Relaxed crystal structures

Gd3O4 (I4/mmm), relaxed in r2SCAN:
{"group": "I4/mmm", "cell": {"a": 4.765, "c": 9.617}, "sites": [["Gd", "2a", 0, 0, 0], ["Gd", "4d", 0, 0.5, 0.25], ["O", "4c", 0, 0.5, 0], ["O", "4e", 0, 0, 0.2367]]}

Gd3O4 (C2/m), relaxed in r2SCAN:
{"group": "C2/m", "cell": {"a": 13.963, "b": 3.622, "c": 8.823, "beta": 99.53}, "sites": [["Gd", "4i", 0.6358, 0, 0.4853], ["Gd", "4i", 0.6909, 0, 0.1382], ["Gd", "4i", 0.9621, 0, 0.1996], ["O", "4i", 0.1284, 0, 0.2881], ["O", "4i", 0.826, 0, 0.0271], ["O", "4i", 0.7988, 0, 0.3738], ["O", "4i", 0.4728, 0, 0.3466]]}

Gd3O4 (P-31m), relaxed in r2SCAN:
{"group": "P-31m", "cell": {"a": 6.496, "c": 5.963}, "sites": [["Gd", "6k", 0.3397, 0, 0.2516], ["O", "6k", 0.33, 0, 0.6466], ["O", "2c", "1/3", "2/3", 0]]}

Gd16O21 (R3), relaxed in r2SCAN:
{"group": "R3", "cell": {"a": 15.292, "c": 9.379}, "sites": [["Gd", "3a", 0, 0, 0.5], ["Gd", "9b", 0.0004, 0.5014, 0.5067], ["Gd", "9b", 0.1041, 0.1759, 0.1495], ["Gd", "9b", 0.8999, 0.8293, 0.8502], ["Gd", "9b", 0.8989, 0.3259, 0.8539], ["Gd", "9b", 0.1027, 0.6784, 0.1505], ["O", "9b", 0.9183, 0.0743, 0.6117], ["O", "9b", 0.0855, 0.926, 0.3917], ["O", "9b", 0.1707, 0.6002, 0.5649], ["O", "9b", 0.8328, 0.4016, 0.4411], ["O", "9b", 0.483, 0.0049, 0.7499], ["O", "9b", 0.399, 0.3333, 0.5783], ["O", "9b", 0.6016, 0.6628, 0.4254]]}

Gd3O4 (Pnma), relaxed in r2SCAN:
{"group": "Pnma", "cell": {"a": 9.842, "b": 3.414, "c": 11.736}, "sites": [["Gd", "4c", 0.7398, 0.25, 0.6369], ["Gd", "4c", 0.433, 0.25, 0.12], ["Gd", "4c", 0.3927, 0.25, 0.605], ["O", "4c", 0.2386, 0.25, 0.2154], ["O", "4c", 0.148, 0.25, 0.4892], ["O", "4c", 0.4702, 0.25, 0.7953], ["O", "4c", 0.4308, 0.25, 0.4037]]}

Gd3O4 (Pnma), relaxed in r2SCAN:
{"group": "Pnma", "cell": {"a": 11.359, "b": 3.395, "c": 10.618}, "sites": [["Gd", "4c", 0.125, 0.25, 0.5866], ["Gd", "4c", 0.3597, 0.25, 0.7751], ["Gd", "4c", 0.3772, 0.25, 0.4299], ["O", "4c", 0.0278, 0.25, 0.3813], ["O", "4c", 0.2664, 0.25, 0.9666], ["O", "4c", 0.2829, 0.25, 0.235], ["O", "4c", 0.4965, 0.25, 0.6175]]}

Gd3O4 (P-3m1), relaxed in r2SCAN:
{"group": "P-3m1", "cell": {"a": 3.73, "c": 97.868}, "sites": [["Gd", "1b", 0, 0, 0.5], ["Gd", "2d", "1/3", "2/3", 0.4703], ["Gd", "2d", "1/3", "2/3", 0.5629], ["Gd", "2d", "1/3", "2/3", 0.6234], ["Gd", "2d", "1/3", "2/3", 0.6836], ["Gd", "2d", "1/3", "2/3", 0.7439], ["Gd", "2d", "1/3", "2/3", 0.8041], ["Gd", "2d", "1/3", "2/3", 0.8644], ["Gd", "2d", "1/3", "2/3", 0.9246], ["Gd", "2d", "1/3", "2/3", 0.9848], ["Gd", "2d", "1/3", "2/3", 0.045], ["Gd", "2d", "1/3", "2/3", 0.1053], ["Gd", "2d", "1/3", "2/3", 0.1655], ["Gd", "2d", "1/3", "2/3", 0.2258], ["Gd", "2d", "1/3", "2/3", 0.286], ["Gd", "2d", "1/3", "2/3", 0.3463], ["Gd", "2d", "1/3", "2/3", 0.4065], ["O", "2d", "1/3", "2/3", 0.5872], ["O", "2d", "1/3", "2/3", 0.6473], ["O", "2d", "1/3", "2/3", 0.7076], ["O", "2d", "1/3", "2/3", 0.7678], ["O", "2d", "1/3", "2/3", 0.8281], ["O", "2d", "1/3", "2/3", 0.8883], ["O", "2d", "1/3", "2/3", 0.9486], ["O", "2d", "1/3", "2/3", 0.0088], ["O", "2d", "1/3", "2/3", 0.069], ["O", "2d", "1/3", "2/3", 0.1292], ["O", "2d", "1/3", "2/3", 0.1895], ["O", "2d", "1/3", "2/3", 0.2497], ["O", "2d", "1/3", "2/3", 0.31], ["O", "2d", "1/3", "2/3", 0.3702], ["O", "2d", "1/3", "2/3", 0.431], ["O", "2c", 0, 0, 0.0301], ["O", "2c", 0, 0, 0.0903], ["O", "2c", 0, 0, 0.1506], ["O", "2c", 0, 0, 0.2108], ["O", "2c", 0, 0, 0.2711], ["O", "2c", 0, 0, 0.3313], ["O", "2c", 0, 0, 0.3916]]}

Gd3O4 (P-3m1), relaxed in r2SCAN:
{"group": "P-3m1", "cell": {"a": 3.716, "c": 88.645}, "sites": [["Gd", "2d", "1/3", "2/3", 0.5171], ["Gd", "2d", "1/3", "2/3", 0.4501], ["Gd", "2d", "1/3", "2/3", 0.5824], ["Gd", "2d", "1/3", "2/3", 0.6492], ["Gd", "2d", "1/3", "2/3", 0.716], ["Gd", "2d", "1/3", "2/3", 0.7828], ["Gd", "2d", "1/3", "2/3", 0.8496], ["Gd", "2d", "1/3", "2/3", 0.9164], ["Gd", "2d", "1/3", "2/3", 0.9832], ["Gd", "2d", "1/3", "2/3", 0.05], ["Gd", "2d", "1/3", "2/3", 0.1168], ["Gd", "2d", "1/3", "2/3", 0.1836], ["Gd", "2d", "1/3", "2/3", 0.2504], ["Gd", "2d", "1/3", "2/3", 0.3171], ["Gd", "2d", "1/3", "2/3", 0.3839], ["O", "2d", "1/3", "2/3", 0.6089], ["O", "2d", "1/3", "2/3", 0.6757], ["O", "2d", "1/3", "2/3", 0.7425], ["O", "2d", "1/3", "2/3", 0.8093], ["O", "2d", "1/3", "2/3", 0.8761], ["O", "2d", "1/3", "2/3", 0.9429], ["O", "2d", "1/3", "2/3", 0.0097], ["O", "2d", "1/3", "2/3", 0.0765], ["O", "2d", "1/3", "2/3", 0.1433], ["O", "2d", "1/3", "2/3", 0.2101], ["O", "2d", "1/3", "2/3", 0.2769], ["O", "2d", "1/3", "2/3", 0.3437], ["O", "2d", "1/3", "2/3", 0.4105], ["O", "2c", 0, 0, 0.0334], ["O", "2c", 0, 0, 0.1002], ["O", "2c", 0, 0, 0.167], ["O", "2c", 0, 0, 0.2338], ["O", "2c", 0, 0, 0.3006], ["O", "2c", 0, 0, 0.3674], ["O", "2c", 0, 0, 0.4343]]}

Gd3O4 (Pmn21), relaxed in r2SCAN:
{"group": "Pmn2_1", "cell": {"a": 3.736, "b": 5.532, "c": 11.354}, "sites": [["Gd", "2a", 0, 0.1875, 0], ["Gd", "2a", 0, 0.25, 0.3298], ["Gd", "2a", 0, 0.2761, 0.6866], ["O", "2a", 0, 0.0338, 0.5152], ["O", "2a", 0, 0.4726, 0.1527], ["O", "2a", 0, 0.4876, 0.8652], ["O", "2a", 0, 0.9908, 0.8203]]}

Gd3O4 (C2/m), relaxed in r2SCAN:
{"group": "C2/m", "cell": {"a": 14.046, "b": 3.578, "c": 44.042, "beta": 100.33}, "sites": [["Gd", "4i", 0.6292, 0, 0.1009], ["Gd", "4i", 0.632, 0, 0.2987], ["Gd", "4i", 0.6351, 0, 0.4977], ["Gd", "4i", 0.6382, 0, 0.6966], ["Gd", "4i", 0.6401, 0, 0.8964], ["Gd", "4i", 0.7029, 0, 0.0284], ["Gd", "4i", 0.6856, 0, 0.2287], ["Gd", "4i", 0.6887, 0, 0.4278], ["Gd", "4i", 0.6918, 0, 0.6268], ["Gd", "4i", 0.6948, 0, 0.826], ["Gd", "4i", 0.9588, 0, 0.039], ["Gd", "4i", 0.962, 0, 0.2391], ["Gd", "4i", 0.9657, 0, 0.4379], ["Gd", "4i", 0.9687, 0, 0.6369], ["Gd", "4i", 0.9732, 0, 0.8354], ["O", "4i", 0.1245, 0, 0.258], ["O", "4i", 0.1278, 0, 0.457], ["O", "4i", 0.1308, 0, 0.656], ["O", "4i", 0.1346, 0, 0.8552], ["O", "4i", 0.8203, 0, 0.2071], ["O", "4i", 0.8234, 0, 0.4062], ["O", "4i", 0.8264, 0, 0.6051], ["O", "4i", 0.8296, 0, 0.8042], ["O", "4i", 0.7837, 0, 0.078], ["O", "4i", 0.7927, 0, 0.2761], ["O", "4i", 0.7953, 0, 0.4752], ["O", "4i", 0.7982, 0, 0.6742], ["O", "4i", 0.8011, 0, 0.8734], ["O", "4i", 0.4732, 0, 0.0713], ["O", "4i", 0.4687, 0, 0.27], ["O", "4i", 0.4717, 0, 0.4688], ["O", "4i", 0.4746, 0, 0.6678], ["O", "4i", 0.4782, 0, 0.8662], ["O", "4i", 0.4948, 0, 0.2018], ["O", "4i", 0.4985, 0, 0.4005]]}

Gd3O4 (C2/m), relaxed in r2SCAN+rVV10:
{"group": "C2/m", "cell": {"a": 13.841, "b": 3.61, "c": 8.819, "beta": 99.22}, "sites": [["Gd", "4i", 0.6359, 0, 0.485], ["Gd", "4i", 0.6905, 0, 0.1386], ["Gd", "4i", 0.9615, 0, 0.201], ["O", "4i", 0.1293, 0, 0.2895], ["O", "4i", 0.8267, 0, 0.0264], ["O", "4i", 0.8002, 0, 0.3721], ["O", "4i", 0.4735, 0, 0.3479]]}

Gd3O4 (Pnma), relaxed in r2SCAN+rVV10:
{"group": "Pnma", "cell": {"a": 9.785, "b": 3.408, "c": 11.685}, "sites": [["Gd", "4c", 0.7391, 0.25, 0.6375], ["Gd", "4c", 0.4333, 0.25, 0.1198], ["Gd", "4c", 0.3919, 0.25, 0.6045], ["O", "4c", 0.238, 0.25, 0.2152], ["O", "4c", 0.1487, 0.25, 0.4891], ["O", "4c", 0.4706, 0.25, 0.7947], ["O", "4c", 0.4314, 0.25, 0.4031]]}

Gd3O4 (P21/c), relaxed in r2SCAN:
{"group": "P2_1/c", "cell": {"a": 8.641, "b": 10.799, "c": 10.781, "beta": 107.38}, "sites": [["Gd", "2a", 0, 0, 0], ["Gd", "2c", 0, 0, 0.5], ["Gd", "4e", 0.0047, 0.2472, 0.2241], ["Gd", "4e", 0.2876, 0.5076, 0.8177], ["Gd", "4e", 0.323, 0.7237, 0.5726], ["Gd", "4e", 0.3339, 0.2225, 0.5874], ["Gd", "4e", 0.3623, 0.4999, 0.3372], ["O", "4e", 0.1277, 0.6416, 0.6579], ["O", "4e", 0.1463, 0.1377, 0.4079], ["O", "4e", 0.1703, 0.1029, 0.684], ["O", "4e", 0.1678, 0.5999, 0.4004], ["O", "4e", 0.1727, 0.6324, 0.9375], ["O", "4e", 0.187, 0.1265, 0.1434], ["O", "4e", 0.4776, 0.1362, 0.0024], ["O", "4e", 0.4773, 0.6184, 0.7561]]}
